Relaxed structures from a DFT study of the reaction Rh(acac)3* → Rh(CH3C(O)CHC(CH2)O)(acac)2* + H* on Rh(111) precovered with 23.5 B per nm²

They can include metastable forms and reference structures, such as a clean host or a free molecule. Learned potentials proposed many of the starting structures, and made any amorphous part.

A slab (B37Rh100), relaxed in rev-vdW-DF2 with the first 50 atoms held:
137
Lattice="13.4753 0 0 -6.7377 11.67 0 0 0 30" pbc="T T F"
Rh 0 1.556 6
Rh 2.695 1.556 6
Rh 5.39 1.556 6
Rh 8.085 1.556 6
Rh 10.78 1.556 6
Rh -1.347 3.89 6
Rh 1.348 3.89 6
Rh 4.043 3.89 6
Rh 6.738 3.89 6
Rh 9.433 3.89 6
Rh -2.695 6.224 6
Rh 0 6.224 6
Rh 2.695 6.224 6
Rh 5.39 6.224 6
Rh 8.085 6.224 6
Rh -4.043 8.558 6
Rh -1.347 8.558 6
Rh 1.348 8.558 6
Rh 4.043 8.558 6
Rh 6.738 8.558 6
Rh -5.39 10.892 6
Rh -2.695 10.892 6
Rh 0 10.892 6
Rh 2.695 10.892 6
Rh 5.39 10.892 6
Rh 1.348 0.778 8.2
Rh 4.043 0.778 8.2
Rh 6.738 0.778 8.2
Rh 9.433 0.778 8.2
Rh 12.128 0.778 8.2
Rh 0 3.112 8.2
Rh 2.695 3.112 8.2
Rh 5.39 3.112 8.2
Rh 8.085 3.112 8.2
Rh 10.78 3.112 8.2
Rh -1.347 5.446 8.2
Rh 1.348 5.446 8.2
Rh 4.043 5.446 8.2
Rh 6.738 5.446 8.2
Rh 9.433 5.446 8.2
Rh -2.695 7.78 8.2
Rh 0 7.78 8.2
Rh 2.695 7.78 8.2
Rh 5.39 7.78 8.2
Rh 8.085 7.78 8.2
Rh -4.043 10.114 8.2
Rh -1.347 10.114 8.2
Rh 1.348 10.114 8.2
Rh 4.043 10.114 8.2
Rh 6.738 10.114 8.2
Rh 6.752 2.347 10.347
Rh -5.38 9.335 10.333
Rh 0 9.342 10.336
Rh 6.73 11.642 10.346
Rh 2.693 0.008 10.43
Rh 5.377 0.005 10.357
Rh 8.088 0.003 10.369
Rh 10.78 0.007 10.398
Rh -1.341 2.336 10.368
Rh 1.346 2.336 10.38
Rh 4.029 2.341 10.358
Rh 9.433 2.34 10.371
Rh -0.001 4.668 10.385
Rh 2.687 4.666 10.361
Rh 5.386 4.667 10.374
Rh 8.079 4.672 10.378
Rh 10.773 4.672 10.368
Rh -1.361 7.009 10.373
Rh 1.337 7.005 10.367
Rh 4.044 6.999 10.367
Rh 6.727 6.998 10.361
Rh 9.431 6.99 10.384
Rh -2.672 9.344 10.396
Rh 2.695 9.342 10.358
Rh 5.389 9.334 10.352
Rh 0.001 1.482 12.518
Rh 5.389 1.576 12.506
Rh 4.037 3.913 12.543
Rh 8.082 1.619 12.605
Rh 10.771 1.587 12.642
Rh 9.397 3.857 12.605
Rh 0.031 6.188 12.57
Rh 8.063 6.208 12.601
Rh 2.716 6.264 12.597
Rh -4.035 8.527 12.551
Rh 3.993 8.533 12.565
Rh 6.726 8.532 12.588
Rh 1.38 8.568 12.595
Rh -5.457 10.831 12.628
Rh -0.049 10.983 12.565
Rh -1.35 3.855 12.729
Rh 6.732 3.898 12.681
Rh -1.334 8.563 12.732
Rh 5.391 10.846 12.715
Rh 5.356 6.23 12.755
Rh -2.721 6.256 12.803
Rh 2.685 10.962 12.816
Rh 1.363 3.846 12.883
Rh -2.76 10.824 12.886
Rh 2.706 1.517 12.962
B -0.151 2.929 14.014
B -0.003 9.525 13.998
B 4.328 0.667 14.116
B 10.669 4.506 14.113
B -5.262 9.139 14.145
B 2.824 4.871 14.195
B 1.358 5.674 14.215
B 6.987 0.688 14.267
B 11.913 0.663 14.324
B 9.183 5.244 14.26
B -1.339 5.319 14.288
B 5.577 7.905 14.32
B 2.912 9.401 14.273
B 1.409 0.508 14.449
B 5.825 4.885 14.445
B 4.675 9.238 14.433
B 1.11 10.766 14.366
B 8.646 0.666 14.465
B 10.242 0.707 14.529
B 4.205 2.329 14.48
B 5.677 3.234 14.496
B -1.408 7.096 14.5
B 7.371 7.728 14.531
B 0.238 7.86 14.456
B -2.611 8.159 14.455
B -3.54 9.452 14.501
B -4.502 10.777 14.528
B 4.197 10.802 14.456
B -0.102 1.354 14.742
B 1.291 2.265 14.734
B 2.667 3.137 14.726
B 4.145 4.02 14.744
B 5.673 1.553 14.769
B 7.938 6.13 14.766
B 6.282 6.459 14.752
B 1.369 9.081 14.832
B -0.037 6.241 14.862
